Relaxed structures: Ti2Mn3Si

One point defect at a time was put into Ti2Mn3Si: Si vacancy; Mn vacancy. The perfect cell has 36 atoms. Its lattice was held, and the atoms relaxed.

Ti2Mn3Si (P63/mmc), relaxed in r2SCAN:
{"group": "P6_3/mmc", "cell": {"a": 4.727, "c": 7.779}, "sites": [["Mn", "6h", 0.1744, 0.3488, 0.25], ["Si", "2a", 0, 0, 0], ["Ti", "4f", "1/3", "2/3", 0.5659]]}

A neutral Si vacancy in Ti2Mn3Si (P63/mmc), 36-atom cell, relaxed in r2SCAN:
{"group": "P-31m", "cell": {"a": 8.188, "c": 7.779}, "sites": [["Mn", "6k", 0, 0.1645, 0.2444], ["Mn", "12l", 0.1579, 0.4896, 0.2497], ["Si", "1b", 0, 0, 0.5], ["Si", "2c", "1/3", "2/3", 0], ["Si", "2d", "1/3", "2/3", 0.5], ["Ti", "6k", 0, 0.3337, 0.5655], ["Ti", "6k", 0, 0.3362, 0.9343]]}

A neutral Si vacancy in Ti2Mn3Si (P63/mmc), 36-atom cell, relaxed in PBEsol:
{"group": "P-31m", "cell": {"a": 8.162, "c": 7.715}, "sites": [["Mn", "6k", 0, 0.1644, 0.2427], ["Mn", "12l", 0.1582, 0.4896, 0.2496], ["Si", "1b", 0, 0, 0.5], ["Si", "2c", "1/3", "2/3", 0], ["Si", "2d", "1/3", "2/3", 0.5], ["Ti", "6k", 0, 0.3333, 0.5648], ["Ti", "6k", 0, 0.3362, 0.9348]]}

A neutral Mn vacancy in Ti2Mn3Si (P63/mmc), 36-atom cell, relaxed in r2SCAN:
{"group": "Amm2", "cell": {"a": 7.779, "b": 14.182, "c": 8.188}, "sites": [["Mn", "2b", 0.5, 0, 0.5074], ["Mn", "4d", 0, 0.0739, 0.9273], ["Mn", "4d", 0, 0.0859, 0.4196], ["Mn", "4d", 0, 0.164, 0.6605], ["Mn", "4d", 0, 0.244, 0.4197], ["Mn", "4e", 0.5, 0.0801, 0.7455], ["Mn", "4e", 0.5, 0.0864, 0.2459], ["Mn", "4e", 0.5, 0.1671, 0.0084], ["Mn", "4e", 0.5, 0.247, 0.2475], ["Si", "4c", 0.2445, 0, 0.3294], ["Si", "8f", 0.2472, 0.166, 0.8351], ["Ti", "4c", 0.1846, 0, 0.6675], ["Ti", "4c", 0.3152, 0, 0.9976], ["Ti", "8f", 0.185, 0.1705, 0.1652], ["Ti", "8f", 0.3166, 0.1658, 0.4986]]}

A neutral Mn vacancy in Ti2Mn3Si (P63/mmc), 36-atom cell, relaxed in PBEsol:
{"group": "Amm2", "cell": {"a": 7.715, "b": 14.137, "c": 8.162}, "sites": [["Mn", "2b", 0.5, 0, 0.506], ["Mn", "4d", 0, 0.074, 0.9295], ["Mn", "4d", 0, 0.0862, 0.4188], ["Mn", "4d", 0, 0.1635, 0.6613], ["Mn", "4d", 0, 0.2445, 0.42], ["Mn", "4e", 0.5, 0.0801, 0.7454], ["Mn", "4e", 0.5, 0.0862, 0.2462], ["Mn", "4e", 0.5, 0.1672, 0.0081], ["Mn", "4e", 0.5, 0.2471, 0.2475], ["Si", "4c", 0.2436, 0, 0.3277], ["Si", "8f", 0.2476, 0.1659, 0.8351], ["Ti", "4c", 0.1853, 0, 0.667], ["Ti", "4c", 0.3155, 0, 0.9977], ["Ti", "8f", 0.1859, 0.1706, 0.1654], ["Ti", "8f", 0.3162, 0.1659, 0.4987]]}
